Relaxed structures: F-43m AlP(111)B on P41212 TeO2(110)

8 cells of AlP(111)B on 2 of TeO2(110), with [10-1] along [001]; the film is strained by +0.9% and −1.6% in the plane and +0.2% along its normal. The learned potential PET-MAD placed the film on the substrate, for up to three pairs of terminations. DFT then relaxed up to 6 Å on each side of the interface, with the rest of the substrate held and the rest of the film rigid, and the same atoms of each slab alone.

The interface (56 Al, 96 O, 56 P and 48 Te atoms), relaxed in r2SCAN+rVV10:
256
Lattice="0 7.6001 0 -13.5083 0 0 0 0 56" pbc="T T F"
O -8.707 0.999 7.156
O -1.953 0.999 7.156
Te -13.436 0.448 7.619
Te -6.682 0.448 7.619
Te -10.224 1.982 7.624
Te -3.47 1.982 7.624
O -11.292 0.449 7.888
O -4.538 0.449 7.888
O -13.38 1.951 8.732
O -6.626 1.951 8.732
O -7.098 6.646 8.757
O -0.343 6.646 8.757
O -9.777 2.397 9.435
O -3.023 2.397 9.435
O -10.597 5.323 9.498
O -3.843 5.323 9.498
O -8.072 4.394 10.243
O -1.318 4.394 10.243
O -12.178 3.455 10.585
O -5.424 3.455 10.585
Te -10.144 4.003 10.661
Te -3.39 4.003 10.661
Te -6.894 5.776 10.753
Te -0.14 5.776 10.753
Te -13.394 2.041 10.859
Te -6.64 2.041 10.859
Te -10.146 7.571 10.949
Te -3.392 7.571 10.949
O -12.237 0.549 11.027
O -5.483 0.549 11.027
O -8.149 7.1 11.31
O -1.395 7.1 11.31
O -9.803 1.386 12.174
O -3.049 1.386 12.174
O -10.64 6.176 12.158
O -3.886 6.176 12.158
O -7.152 5.154 12.793
O -0.398 5.154 12.793
O -13.082 2.323 12.934
O -6.328 2.323 12.934
O -8.795 3.311 13.8
O -2.041 3.311 13.8
O -11.467 4.289 13.8
O -4.713 4.289 13.8
Te -6.754 3.8 14.052
Te 0 3.8 14.052
Te -9.977 1.9 14.207
Te -3.223 1.9 14.207
Te -10.286 5.7 14.207
Te -3.531 5.7 14.207
Te -6.754 0 14.361
Te 0 0 14.361
O -8.795 0.489 14.614
O -2.041 0.489 14.614
O -11.467 7.111 14.614
O -4.713 7.111 14.614
O -13.101 1.411 15.543
O -6.347 1.411 15.543
O -7.161 6.189 15.543
O -0.407 6.189 15.543
O -9.724 2.389 16.248
O -2.97 2.389 16.248
O -10.539 5.211 16.248
O -3.784 5.211 16.248
O -12.172 3.311 17.177
O -5.418 3.311 17.177
O -8.09 4.289 17.177
O -1.336 4.289 17.177
Te -10.131 3.8 17.43
Te -3.377 3.8 17.43
Te -13.354 1.9 17.584
Te -6.6 1.9 17.584
Te -6.909 5.7 17.584
Te -0.154 5.7 17.584
Te -10.131 0 17.738
Te -3.377 0 17.738
O -12.172 0.489 17.991
O -5.418 0.489 17.991
O -8.09 7.111 17.991
O -1.336 7.111 17.991
O -9.724 1.411 18.92
O -2.97 1.411 18.92
O -10.539 6.189 18.92
O -3.784 6.189 18.92
O -13.101 2.389 19.625
O -6.347 2.389 19.625
O -7.161 5.211 19.625
O -0.407 5.211 19.625
O -8.795 3.311 20.554
O -2.041 3.311 20.554
O -11.467 4.289 20.554
O -4.713 4.289 20.554
Te -6.754 3.8 20.807
Te 0 3.8 20.807
Te -9.977 1.9 20.961
Te -3.223 1.9 20.961
Te -10.286 5.7 20.961
Te -3.531 5.7 20.961
Te -6.754 0 21.115
Te 0 0 21.115
O -8.795 0.489 21.368
O -2.041 0.489 21.368
O -11.467 7.111 21.368
O -4.713 7.111 21.368
O -13.129 1.455 22.224
O -6.375 1.455 22.224
O -7.157 6.268 22.422
O -0.403 6.267 22.422
O -9.534 2.406 23.042
O -2.779 2.406 23.042
O -10.347 5.372 23.03
O -3.592 5.372 23.03
O -12.007 3.36 23.354
O -5.253 3.361 23.354
Te -10.149 3.841 24.109
Te -3.394 3.841 24.109
O -7.96 4.319 24.154
O -1.205 4.319 24.153
Te -13.092 2.05 24.271
Te -6.337 2.051 24.27
Te -6.773 5.749 24.418
Te -0.018 5.749 24.418
O -11.931 0.539 24.531
O -5.176 0.54 24.531
Te -9.947 0.197 24.747
Te -3.191 0.198 24.746
O -7.922 7.088 25.077
O -1.167 7.087 25.077
O -12.123 2.865 25.772
O -5.367 2.864 25.772
O -9.627 1.556 25.993
O -2.872 1.557 25.992
O -10.451 6.552 26.166
O -3.696 6.553 26.166
O -6.771 5.163 26.561
O -0.018 5.163 26.561
O -9.643 4.231 27.117
O -2.888 4.232 27.117
O -7.463 2.473 27.274
O -0.709 2.473 27.275
Al -9.193 2.545 27.392
Al -2.439 2.546 27.391
Te -12.776 3.668 27.453
Te -6.022 3.667 27.453
Te -9.102 5.981 27.524
Te -2.347 5.982 27.524
P -6.833 0.355 29.583
P -0.078 0.354 29.583
P -10.111 2.224 29.611
P -3.357 2.224 29.611
P -10.159 6.06 29.827
P -3.404 6.06 29.827
P -6.869 4.217 29.939
P -0.115 4.217 29.94
Al -11.421 0.411 30.432
Al -4.668 0.411 30.431
Al -11.312 4.086 30.545
Al -4.558 4.086 30.545
Al -7.904 2.175 30.582
Al -1.15 2.175 30.582
Al -7.857 6.21 30.698
Al -1.103 6.21 30.698
P -11.295 0.375 32.847
P -4.54 0.375 32.846
P -7.93 2.261 32.948
P -1.176 2.261 32.948
P -11.287 4.161 32.916
P -4.533 4.161 32.916
P -7.937 6.083 33.025
P -1.183 6.083 33.025
Al -9.096 0.39 33.745
Al -2.342 0.39 33.745
Al -12.447 2.253 33.72
Al -5.692 2.253 33.72
Al -9.069 4.155 33.741
Al -2.315 4.154 33.741
Al -12.428 6.086 33.72
Al -5.674 6.086 33.72
P -9.085 0.372 36.101
P -2.33 0.372 36.101
P -12.462 2.272 36.101
P -5.707 2.272 36.101
P -9.085 4.172 36.101
P -2.33 4.172 36.101
P -12.462 6.072 36.101
P -5.707 6.072 36.101
Al -6.848 0.372 36.896
Al -0.094 0.372 36.896
Al -10.225 2.272 36.896
Al -3.471 2.272 36.896
Al -6.848 4.172 36.896
Al -0.094 4.172 36.896
Al -10.225 6.072 36.896
Al -3.471 6.072 36.896
P -6.833 0.372 39.263
P -0.079 0.372 39.263
P -10.21 2.272 39.263
P -3.456 2.272 39.263
P -6.833 4.172 39.263
P -0.079 4.172 39.263
P -10.21 6.072 39.263
P -3.456 6.072 39.263
Al -11.351 0.372 40.058
Al -4.597 0.372 40.058
Al -7.974 2.272 40.058
Al -1.22 2.272 40.058
Al -11.351 4.172 40.058
Al -4.597 4.172 40.058
Al -7.974 6.072 40.058
Al -1.22 6.072 40.058
P -11.336 0.372 42.424
P -4.582 0.372 42.424
P -7.959 2.272 42.424
P -1.205 2.272 42.424
P -11.336 4.172 42.424
P -4.582 4.172 42.424
P -7.959 6.072 42.424
P -1.205 6.072 42.424
Al -9.1 0.372 43.219
Al -2.346 0.372 43.219
Al -12.477 2.272 43.219
Al -5.723 2.272 43.219
Al -9.1 4.172 43.219
Al -2.346 4.172 43.219
Al -12.477 6.072 43.219
Al -5.723 6.072 43.219
P -9.105 0.383 45.58
P -2.351 0.363 45.58
P -12.489 2.272 45.583
P -5.742 2.273 45.578
P -9.105 4.163 45.58
P -2.351 4.183 45.58
P -12.496 6.073 45.578
P -5.734 6.072 45.583
Al -3.499 2.273 46.315
Al -10.254 6.073 46.315
Al -6.879 0.378 46.422
Al -0.126 0.367 46.422
Al -10.25 2.273 46.422
Al -6.88 4.167 46.422
Al -0.125 4.178 46.422
Al -3.495 6.074 46.422
P -3.517 2.275 48.744
P -10.271 6.075 48.744
P -0.246 0.17 48.797
P -6.996 0.574 48.798
P -10.067 2.272 48.802
P -7 3.97 48.797
P -0.242 4.374 48.798
P -3.313 6.071 48.802
Al -4.739 0.237 48.863
Al -11.499 0.509 48.862
Al -1.121 2.273 48.868
Al -11.494 4.037 48.863
Al -4.745 4.309 48.862
Al -7.875 6.073 48.868

The strained slab of F-43m AlP(111)B alone (56 Al and 56 P atoms), relaxed in r2SCAN+rVV10:
112
Lattice="0 7.6001 0 -13.5083 0 0 0 0 33.6" pbc="T T F"
Al -2.262 0.398 6.793
Al -9.016 4.198 6.795
P -6.75 0.396 7.521
P -13.505 4.196 7.521
P -0.127 0.397 7.682
P -3.336 2.228 7.69
P -10.089 2.366 7.692
P -6.881 4.197 7.683
P -10.09 6.028 7.692
P -3.334 6.166 7.69
Al -11.305 0.398 8.25
Al -4.55 4.198 8.249
Al -4.668 0.396 8.571
Al -7.825 2.155 8.583
Al -1.072 2.437 8.583
Al -11.424 4.197 8.572
Al -1.072 5.955 8.583
Al -7.826 6.238 8.583
P -11.3 0.396 10.697
P -4.548 4.196 10.696
P -4.541 0.396 10.914
P -7.915 2.289 10.921
P -1.162 2.302 10.921
P -11.295 4.196 10.915
P -7.915 6.102 10.921
P -1.161 6.089 10.921
Al -9.091 0.396 11.654
Al -2.308 0.395 11.666
Al -12.43 2.278 11.655
Al -5.675 2.313 11.655
Al -9.062 4.195 11.666
Al -2.338 4.196 11.654
Al -12.43 6.114 11.655
Al -5.675 6.078 11.655
P -9.071 0.395 14.026
P -2.317 0.395 14.026
P -12.448 2.295 14.026
P -5.694 2.295 14.026
P -9.071 4.195 14.026
P -2.317 4.195 14.026
P -12.448 6.095 14.026
P -5.694 6.095 14.026
Al -6.835 0.395 14.821
Al -0.081 0.395 14.821
Al -10.212 2.295 14.821
Al -3.458 2.295 14.821
Al -6.835 4.195 14.821
Al -0.081 4.195 14.821
Al -10.212 6.095 14.821
Al -3.458 6.095 14.821
P -6.82 0.395 17.187
P -0.066 0.395 17.187
P -10.197 2.295 17.187
P -3.443 2.295 17.187
P -6.82 4.195 17.187
P -0.066 4.195 17.187
P -10.197 6.095 17.187
P -3.443 6.095 17.187
Al -11.338 0.395 17.982
Al -4.584 0.395 17.982
Al -7.961 2.295 17.982
Al -1.207 2.295 17.982
Al -11.338 4.195 17.982
Al -4.584 4.195 17.982
Al -7.961 6.095 17.982
Al -1.207 6.095 17.982
P -11.323 0.395 20.348
P -4.569 0.395 20.348
P -7.946 2.295 20.348
P -1.191 2.295 20.348
P -11.323 4.195 20.348
P -4.569 4.195 20.348
P -7.946 6.095 20.348
P -1.191 6.095 20.348
Al -9.086 0.395 21.144
Al -2.332 0.395 21.144
Al -12.464 2.295 21.144
Al -5.709 2.295 21.144
Al -9.086 4.195 21.144
Al -2.332 4.195 21.144
Al -12.464 6.095 21.144
Al -5.709 6.095 21.144
P -9.091 0.406 23.505
P -2.337 0.386 23.505
P -12.475 2.295 23.507
P -5.729 2.296 23.503
P -9.091 4.186 23.505
P -2.337 4.206 23.505
P -12.483 6.096 23.503
P -5.721 6.095 23.507
Al -3.486 2.296 24.239
Al -10.24 6.096 24.239
Al -6.866 0.401 24.347
Al -0.113 0.39 24.346
Al -10.236 2.296 24.346
Al -6.867 4.19 24.346
Al -0.112 4.201 24.347
Al -3.482 6.096 24.346
P -0.232 0.193 26.721
P -6.982 0.597 26.722
P -10.054 2.294 26.727
P -3.504 2.298 26.668
P -6.986 3.993 26.721
P -0.228 4.396 26.722
P -10.258 6.098 26.668
P -3.3 6.094 26.727
Al -4.726 0.26 26.788
Al -11.486 0.532 26.786
Al -1.108 2.296 26.793
Al -11.48 4.06 26.788
Al -4.732 4.332 26.786
Al -7.862 6.096 26.793

The interface (56 Al, 96 O, 56 P and 48 Te atoms), relaxed in r2SCAN+rVV10:
256
Lattice="0 7.6001 0 -13.5083 0 0 0 0 56" pbc="T T F"
O -8.369 2.938 6.992
O -1.615 2.938 6.992
Te -9.871 2.231 7.688
Te -3.117 2.231 7.688
Te -7.262 7.58 7.797
Te -0.508 7.58 7.797
O -9.163 0.399 7.994
O -2.409 0.399 7.994
O -13.187 1.213 8.914
O -6.433 1.213 8.914
O -7.305 6.059 8.864
O -0.55 6.059 8.864
O -9.71 2.478 9.597
O -2.956 2.478 9.597
O -10.588 5.314 9.7
O -3.834 5.314 9.7
O -12.237 3.252 10.469
O -5.483 3.252 10.469
O -8.152 4.215 10.722
O -1.398 4.215 10.722
Te -10.238 3.938 10.848
Te -3.483 3.938 10.848
Te -6.966 5.653 10.945
Te -0.212 5.653 10.945
Te -13.419 1.886 10.988
Te -6.665 1.886 10.988
Te -10.203 7.555 11.117
Te -3.449 7.555 11.117
O -8.158 7.076 11.346
O -1.403 7.076 11.346
O -12.25 0.441 11.418
O -5.496 0.441 11.418
O -9.763 1.356 12.337
O -3.009 1.356 12.337
O -10.59 6.146 12.335
O -3.836 6.146 12.335
O -13.097 2.395 13.002
O -6.343 2.395 13.002
O -7.132 5.246 13.045
O -0.378 5.246 13.045
O -8.795 3.311 13.959
O -2.041 3.311 13.959
O -11.467 4.289 13.959
O -4.713 4.289 13.959
Te -6.754 3.8 14.212
Te 0 3.8 14.212
Te -9.977 1.9 14.366
Te -3.223 1.9 14.366
Te -10.286 5.7 14.366
Te -3.531 5.7 14.366
Te -6.754 0 14.52
Te 0 0 14.52
O -8.795 0.489 14.773
O -2.041 0.489 14.773
O -11.467 7.111 14.773
O -4.713 7.111 14.773
O -13.101 1.411 15.702
O -6.347 1.411 15.702
O -7.161 6.189 15.702
O -0.407 6.189 15.702
O -9.724 2.389 16.407
O -2.97 2.389 16.407
O -10.539 5.211 16.407
O -3.784 5.211 16.407
O -12.172 3.311 17.336
O -5.418 3.311 17.336
O -8.09 4.289 17.336
O -1.336 4.289 17.336
Te -10.131 3.8 17.589
Te -3.377 3.8 17.589
Te -13.354 1.9 17.743
Te -6.6 1.9 17.743
Te -6.909 5.7 17.743
Te -0.154 5.7 17.743
Te -10.131 0 17.897
Te -3.377 0 17.897
O -12.172 0.489 18.15
O -5.418 0.489 18.15
O -8.09 7.111 18.15
O -1.336 7.111 18.15
O -9.724 1.411 19.079
O -2.97 1.411 19.079
O -10.539 6.189 19.079
O -3.784 6.189 19.079
O -13.101 2.389 19.784
O -6.347 2.389 19.784
O -7.161 5.211 19.784
O -0.407 5.211 19.784
O -8.795 3.311 20.713
O -2.041 3.311 20.713
O -11.467 4.289 20.713
O -4.713 4.289 20.713
Te -6.754 3.8 20.966
Te 0 3.8 20.966
Te -9.977 1.9 21.12
Te -3.223 1.9 21.12
Te -10.286 5.7 21.12
Te -3.531 5.7 21.12
Te -6.754 0 21.274
Te 0 0 21.274
O -8.795 0.489 21.527
O -2.041 0.489 21.527
O -11.467 7.111 21.527
O -4.713 7.111 21.527
O -6.313 1.382 22.496
O -13.116 1.464 22.475
O -7.08 6.16 22.463
O -0.45 6.246 22.463
O -9.847 2.397 23.138
O -10.6 5.178 23.125
O -2.922 2.421 23.177
O -3.809 5.165 23.167
O -8.138 4.221 23.857
O -5.561 3.225 24.245
O -12.237 3.392 24.257
Te -6.788 1.821 24.4
Te -10.141 3.825 24.358
Te -3.375 3.806 24.399
Te -10.28 0.154 24.504
Te -13.438 1.967 24.505
O -1.388 4.416 24.484
Te -6.989 5.596 24.459
Te -0.064 5.765 24.778
O -8.174 6.979 24.812
Te -3.259 7.464 24.846
O -12.281 0.542 24.917
O -5.589 0.459 25.028
O -1.336 7.226 25.189
O -9.741 1.387 25.747
O -3.695 5.848 25.692
O -10.658 6.287 25.669
O -3.523 0.887 26.449
O -7.681 4.643 26.489
O -13.327 2.502 26.648
O -6.669 1.915 26.704
O -13.354 5.469 26.657
Al -5.286 0.747 26.901
O -5.008 3.922 27.041
Te -9.436 6.508 27.448
O -5.577 6.687 27.41
O -10.285 4.803 27.634
Al -11.969 5.456 27.703
Te -6.888 3.531 27.776
Te -4.215 5.459 27.871
Te -0.676 1.552 28.063
O -11.189 7.102 28.164
P -5.508 1.22 29.665
P -8.93 3.014 29.794
P -2.072 3.034 29.904
P -12.425 4.975 29.936
P -2.2 6.982 29.926
P -8.86 6.817 30.009
P -12.568 1.343 30.09
P -5.457 5.051 30.11
Al -11.224 6.978 30.155
Al -7.708 1.2 30.646
Al -4.387 3.002 30.657
Al -11.142 3.185 30.668
Al -1.085 5.075 30.72
Al -7.856 4.869 30.794
Al -4.372 7.071 30.821
Al -1.191 1.149 31.086
P -11.174 6.95 32.873
P -7.779 1.187 33.04
P -4.38 3.099 33.046
P -11.144 3.114 33.054
P -7.78 4.972 33.135
P -1.04 5.008 33.091
P -4.426 6.929 33.155
P -1.04 1.199 33.35
Al -10.066 5.076 33.845
Al -10.037 1.172 33.851
Al -3.299 1.218 33.947
Al -13.36 3.143 33.9
Al -6.631 3.063 33.885
Al -3.258 5.01 33.891
Al -13.307 6.873 33.887
Al -6.664 6.907 33.897
P -10.004 1.207 36.26
P -3.25 1.207 36.26
P -13.381 3.107 36.26
P -6.627 3.107 36.26
P -10.004 5.007 36.26
P -3.25 5.007 36.26
P -13.381 6.907 36.26
P -6.627 6.907 36.26
Al -12.24 1.207 37.055
Al -5.486 1.207 37.055
Al -8.863 3.107 37.055
Al -2.109 3.107 37.055
Al -12.24 5.007 37.055
Al -5.486 5.007 37.055
Al -8.863 6.907 37.055
Al -2.109 6.907 37.055
P -12.255 1.207 39.422
P -5.501 1.207 39.422
P -8.878 3.107 39.422
P -2.124 3.107 39.422
P -12.255 5.007 39.422
P -5.501 5.007 39.422
P -8.878 6.907 39.422
P -2.124 6.907 39.422
Al -7.737 1.207 40.217
Al -0.983 1.207 40.217
Al -11.114 3.107 40.217
Al -4.36 3.107 40.217
Al -7.737 5.007 40.217
Al -0.983 5.007 40.217
Al -11.114 6.907 40.217
Al -4.36 6.907 40.217
P -7.752 1.207 42.583
P -0.998 1.207 42.583
P -11.13 3.107 42.583
P -4.375 3.107 42.583
P -7.752 5.007 42.583
P -0.998 5.007 42.583
P -11.13 6.907 42.583
P -4.375 6.907 42.583
Al -9.989 1.207 43.378
Al -3.235 1.207 43.378
Al -13.366 3.107 43.378
Al -6.612 3.107 43.378
Al -9.989 5.007 43.378
Al -3.235 5.007 43.378
Al -13.366 6.907 43.378
Al -6.612 6.907 43.378
P -9.984 1.218 45.739
P -3.229 1.198 45.739
P -13.346 3.108 45.737
P -6.6 3.108 45.742
P -9.984 4.998 45.739
P -3.229 5.018 45.739
P -13.354 6.908 45.742
P -6.592 6.909 45.737
Al -2.081 3.108 46.474
Al -8.835 6.908 46.474
Al -12.209 1.214 46.581
Al -5.454 1.202 46.581
Al -8.839 3.109 46.581
Al -12.208 5.002 46.581
Al -5.455 5.014 46.581
Al -2.085 6.909 46.581
P -2.063 3.111 48.903
P -8.817 6.911 48.903
P -5.335 1.006 48.956
Al -0.841 1.073 49.022
Al -7.589 1.345 49.021
P -12.093 1.409 48.957
P -9.021 3.107 48.961
Al -4.459 3.108 49.027
P -12.089 4.806 48.956
Al -7.595 4.873 49.022
Al -0.835 5.145 49.021
P -5.338 5.209 48.957
Al -11.213 6.908 49.027
P -2.267 6.907 48.961

The interface (56 Al, 96 O, 56 P and 48 Te atoms), relaxed in r2SCAN+rVV10:
256
Lattice="0 7.6001 0 -13.5083 0 0 0 0 57.6" pbc="T T F"
O -8.369 2.938 6.639
O -1.615 2.938 6.639
Te -9.871 2.231 7.336
Te -3.117 2.231 7.336
Te -7.262 7.58 7.444
Te -0.508 7.58 7.444
O -9.163 0.399 7.642
O -2.409 0.399 7.642
O -7.305 6.059 8.511
O -0.55 6.059 8.511
O -13.187 1.213 8.562
O -6.433 1.213 8.562
O -9.71 2.478 9.244
O -2.956 2.478 9.244
O -10.588 5.314 9.348
O -3.834 5.314 9.348
O -12.237 3.252 10.117
O -5.483 3.252 10.117
O -8.152 4.215 10.37
O -1.398 4.215 10.37
Te -10.238 3.938 10.495
Te -3.483 3.938 10.495
Te -13.419 1.886 10.635
Te -6.665 1.886 10.635
Te -6.966 5.653 10.592
Te -0.212 5.653 10.592
Te -10.203 7.555 10.765
Te -3.449 7.555 10.765
O -8.158 7.076 10.994
O -1.403 7.076 10.994
O -12.25 0.441 11.066
O -5.496 0.441 11.066
O -9.763 1.356 11.984
O -3.009 1.356 11.984
O -10.59 6.146 11.983
O -3.836 6.146 11.983
O -13.097 2.395 12.65
O -6.343 2.395 12.65
O -7.132 5.246 12.692
O -0.378 5.246 12.692
O -8.795 3.311 13.606
O -2.041 3.311 13.606
O -11.467 4.289 13.606
O -4.713 4.289 13.606
Te -6.754 3.8 13.859
Te 0 3.8 13.859
Te -9.977 1.9 14.013
Te -3.223 1.9 14.013
Te -10.286 5.7 14.013
Te -3.531 5.7 14.013
Te -6.754 0 14.168
Te 0 0 14.168
O -8.795 0.489 14.421
O -2.041 0.489 14.421
O -11.467 7.111 14.421
O -4.713 7.111 14.421
O -13.101 1.411 15.349
O -6.347 1.411 15.349
O -7.161 6.189 15.349
O -0.407 6.189 15.349
O -9.724 2.389 16.055
O -2.97 2.389 16.055
O -10.539 5.211 16.055
O -3.784 5.211 16.055
O -12.172 3.311 16.983
O -5.418 3.311 16.983
O -8.09 4.289 16.983
O -1.336 4.289 16.983
Te -10.131 3.8 17.236
Te -3.377 3.8 17.236
Te -13.354 1.9 17.39
Te -6.6 1.9 17.39
Te -6.909 5.7 17.39
Te -0.154 5.7 17.39
Te -10.131 0 17.545
Te -3.377 0 17.545
O -12.172 0.489 17.798
O -5.418 0.489 17.798
O -8.09 7.111 17.798
O -1.336 7.111 17.798
O -9.724 1.411 18.726
O -2.97 1.411 18.726
O -10.539 6.189 18.726
O -3.784 6.189 18.726
O -13.101 2.389 19.432
O -6.347 2.389 19.432
O -7.161 5.211 19.432
O -0.407 5.211 19.432
O -8.795 3.311 20.36
O -2.041 3.311 20.36
O -11.467 4.289 20.36
O -4.713 4.289 20.36
Te -6.754 3.8 20.613
Te 0 3.8 20.613
Te -9.977 1.9 20.768
Te -3.223 1.9 20.768
Te -10.286 5.7 20.768
Te -3.531 5.7 20.768
Te -6.754 0 20.922
Te 0 0 20.922
O -8.795 0.489 21.175
O -2.041 0.489 21.175
O -11.467 7.111 21.175
O -4.713 7.111 21.175
O -13.115 1.482 22.042
O -6.372 1.434 22.106
O -7.17 6.214 22.152
O -0.424 6.281 22.224
O -9.647 2.34 22.77
O -2.965 2.358 22.795
O -10.516 5.128 22.795
O -3.717 5.189 22.784
O -1.233 4.191 23.699
O -7.987 4.26 23.743
O -12.1 3.214 23.83
O -5.361 3.338 23.799
Te -10.075 3.715 23.986
Te -3.273 3.786 23.995
Te -13.303 1.785 24.129
Te -6.565 1.946 24.177
Te -6.855 5.715 24.155
Te -0.112 5.654 24.187
Te -10.032 0.126 24.291
O -12.138 0.325 24.289
O -5.338 0.551 24.513
Te -3.324 0.258 24.612
O -8.06 7.064 24.688
O -1.346 6.856 24.921
O -9.746 1.555 25.371
O -2.825 1.816 25.413
O -10.613 6.391 25.681
O -12.991 2.022 26.211
O -6.333 2.405 26.24
O -0.217 4.8 26.249
O -7.097 5.124 26.237
O -3.871 7.022 26.332
O -10.921 3.934 26.71
O -4.329 4.383 26.836
Te -12.799 3.546 27.242
Te -9.911 5.52 27.215
Te -6.157 3.894 27.325
Te -3.074 5.741 27.497
O -11.592 5.917 28.194
O -4.206 6.074 29.032
P -5.173 1.794 29.394
P -8.728 7.563 29.378
P -1.567 7.573 29.354
P -8.735 3.624 29.458
P -1.66 3.687 29.477
P -11.827 5.697 29.839
Al -3.833 7.535 30.041
Al -7.396 1.768 30.267
Al -0.534 1.812 30.359
Al -3.729 3.235 30.449
Al -0.69 5.654 30.36
Al -10.799 0.203 30.497
Al -10.88 3.468 30.45
Al -8.205 5.617 30.515
P -4.014 7.431 32.53
P -7.402 1.773 32.664
P -0.63 1.784 32.722
P -4.007 3.703 32.724
P -7.383 5.592 32.704
P -0.608 5.601 32.731
P -10.783 3.693 32.789
P -10.762 7.536 32.822
Al -2.897 1.727 33.479
Al -6.261 3.65 33.489
Al -13.018 3.689 33.538
Al -9.621 5.604 33.539
Al -2.85 5.615 33.5
Al -13.002 7.5 33.542
Al -6.21 7.509 33.474
Al -9.589 1.816 33.554
P -9.609 1.791 35.884
P -2.855 1.791 35.884
P -12.986 3.691 35.884
P -6.232 3.691 35.884
P -9.609 5.591 35.884
P -2.855 5.591 35.884
P -12.986 7.491 35.884
P -6.232 7.491 35.884
Al -11.845 1.791 36.68
Al -5.091 1.791 36.68
Al -8.468 3.691 36.68
Al -1.714 3.691 36.68
Al -11.845 5.591 36.68
Al -5.091 5.591 36.68
Al -8.468 7.492 36.68
Al -1.714 7.492 36.68
P -11.861 1.791 39.046
P -5.106 1.791 39.046
P -8.483 3.691 39.046
P -1.729 3.691 39.046
P -11.861 5.591 39.046
P -5.106 5.591 39.046
P -8.483 7.491 39.046
P -1.729 7.491 39.046
Al -7.343 1.791 39.841
Al -0.588 1.791 39.841
Al -10.72 3.691 39.841
Al -3.966 3.691 39.841
Al -7.343 5.591 39.841
Al -0.588 5.591 39.841
Al -10.72 7.492 39.841
Al -3.966 7.492 39.841
P -7.358 1.791 42.207
P -0.604 1.791 42.207
P -10.735 3.691 42.207
P -3.981 3.691 42.207
P -7.358 5.591 42.207
P -0.604 5.591 42.207
P -10.735 7.491 42.207
P -3.981 7.491 42.207
Al -9.594 1.791 43.003
Al -2.84 1.791 43.003
Al -12.971 3.691 43.003
Al -6.217 3.691 43.003
Al -9.594 5.591 43.003
Al -2.84 5.591 43.003
Al -12.971 7.492 43.003
Al -6.217 7.492 43.003
P -9.609 1.791 45.369
P -2.855 1.791 45.369
P -12.986 3.691 45.369
P -6.232 3.691 45.369
P -9.609 5.591 45.369
P -2.855 5.591 45.369
P -12.986 7.491 45.369
P -6.232 7.491 45.369
Al -11.838 1.797 46.072
Al -5.084 1.786 46.071
Al -8.47 3.692 46.073
Al -11.838 5.586 46.071
Al -5.084 5.597 46.072
Al -1.716 7.492 46.073
Al -1.715 3.692 46.385
Al -8.469 7.492 46.385
P -11.847 1.783 48.409
P -5.089 1.803 48.406
P -8.44 3.69 48.408
P -11.843 5.603 48.406
P -5.093 5.583 48.409
P -1.686 7.49 48.408
Al -10.683 3.692 48.666
Al -3.929 7.492 48.666
P -1.701 3.693 49.035
P -8.456 7.493 49.035
Al -0.434 1.569 49.502
Al -7.184 2.014 49.502
Al -4.219 3.692 49.509
Al -7.188 5.369 49.502
Al -0.429 5.814 49.502
Al -10.973 7.492 49.509
P -6.197 3.689 50.994
P -12.951 7.489 50.994

The strained slab of F-43m AlP(111)B alone (56 Al and 56 P atoms), relaxed in r2SCAN+rVV10:
112
Lattice="0 7.6001 0 -13.5083 0 0 0 0 35.84" pbc="T T F"
P -5.277 1.804 7.144
P -8.581 3.641 7.125
P -1.827 3.764 7.125
P -12.031 5.604 7.144
P -1.827 7.44 7.125
P -8.581 7.564 7.125
Al -3.836 0.311 8.126
Al -7.457 1.802 8.123
Al -1.213 1.802 8.126
Al -3.836 3.295 8.127
Al -10.59 4.111 8.126
Al -7.966 5.602 8.126
Al -0.702 5.602 8.123
Al -10.59 7.095 8.127
P -0.659 1.802 10.426
P -10.842 3.668 10.434
P -4.088 3.736 10.434
P -7.413 5.602 10.426
P -10.842 7.535 10.434
P -4.088 7.468 10.434
P -7.448 1.801 10.481
P -0.694 5.601 10.481
Al -9.658 1.802 11.249
Al -2.926 1.801 11.228
Al -13.065 3.717 11.247
Al -6.311 3.686 11.246
Al -9.68 5.601 11.228
Al -2.904 5.602 11.249
Al -13.065 7.486 11.246
Al -6.311 7.517 11.247
P -9.667 1.798 13.612
P -2.913 1.798 13.612
P -13.044 3.698 13.612
P -6.29 3.698 13.612
P -9.667 5.598 13.612
P -2.913 5.598 13.612
P -13.044 7.498 13.612
P -6.29 7.498 13.612
Al -11.903 1.798 14.408
Al -5.149 1.798 14.408
Al -8.526 3.698 14.408
Al -1.772 3.698 14.408
Al -11.903 5.598 14.408
Al -5.149 5.598 14.408
Al -8.526 7.498 14.408
Al -1.772 7.498 14.408
P -11.918 1.798 16.774
P -5.164 1.798 16.774
P -8.541 3.698 16.774
P -1.787 3.698 16.774
P -11.918 5.598 16.774
P -5.164 5.598 16.774
P -8.541 7.498 16.774
P -1.787 7.498 16.774
Al -7.4 1.798 17.569
Al -0.646 1.798 17.569
Al -10.777 3.698 17.569
Al -4.023 3.698 17.569
Al -7.4 5.598 17.569
Al -0.646 5.598 17.569
Al -10.777 7.498 17.569
Al -4.023 7.498 17.569
P -7.415 1.798 19.935
P -0.661 1.798 19.935
P -10.792 3.698 19.935
P -4.038 3.698 19.935
P -7.415 5.598 19.935
P -0.661 5.598 19.935
P -10.792 7.498 19.935
P -4.038 7.498 19.935
Al -9.651 1.798 20.73
Al -2.897 1.798 20.73
Al -13.029 3.698 20.73
Al -6.274 3.698 20.73
Al -9.651 5.598 20.73
Al -2.897 5.598 20.73
Al -13.029 7.498 20.73
Al -6.274 7.498 20.73
P -9.667 1.798 23.096
P -2.913 1.798 23.096
P -13.044 3.698 23.096
P -6.29 3.698 23.096
P -9.667 5.598 23.096
P -2.913 5.598 23.096
P -13.044 7.498 23.096
P -6.29 7.498 23.096
Al -11.896 1.804 23.8
Al -5.142 1.793 23.799
Al -8.527 3.698 23.801
Al -11.896 5.593 23.799
Al -5.142 5.604 23.8
Al -1.773 7.498 23.801
Al -1.773 3.699 24.113
Al -8.527 7.499 24.113
P -11.905 1.79 26.136
P -5.146 1.81 26.134
P -8.498 3.697 26.135
P -11.9 5.61 26.134
P -5.15 5.59 26.136
P -1.743 7.497 26.135
Al -10.74 3.699 26.394
Al -3.986 7.499 26.394
P -1.759 3.7 26.763
P -8.513 7.5 26.763
Al -0.491 1.576 27.23
Al -7.241 2.021 27.229
Al -4.277 3.699 27.237
Al -7.245 5.376 27.23
Al -0.487 5.821 27.229
Al -11.031 7.499 27.237
P -6.254 3.696 28.722
P -13.008 7.496 28.722
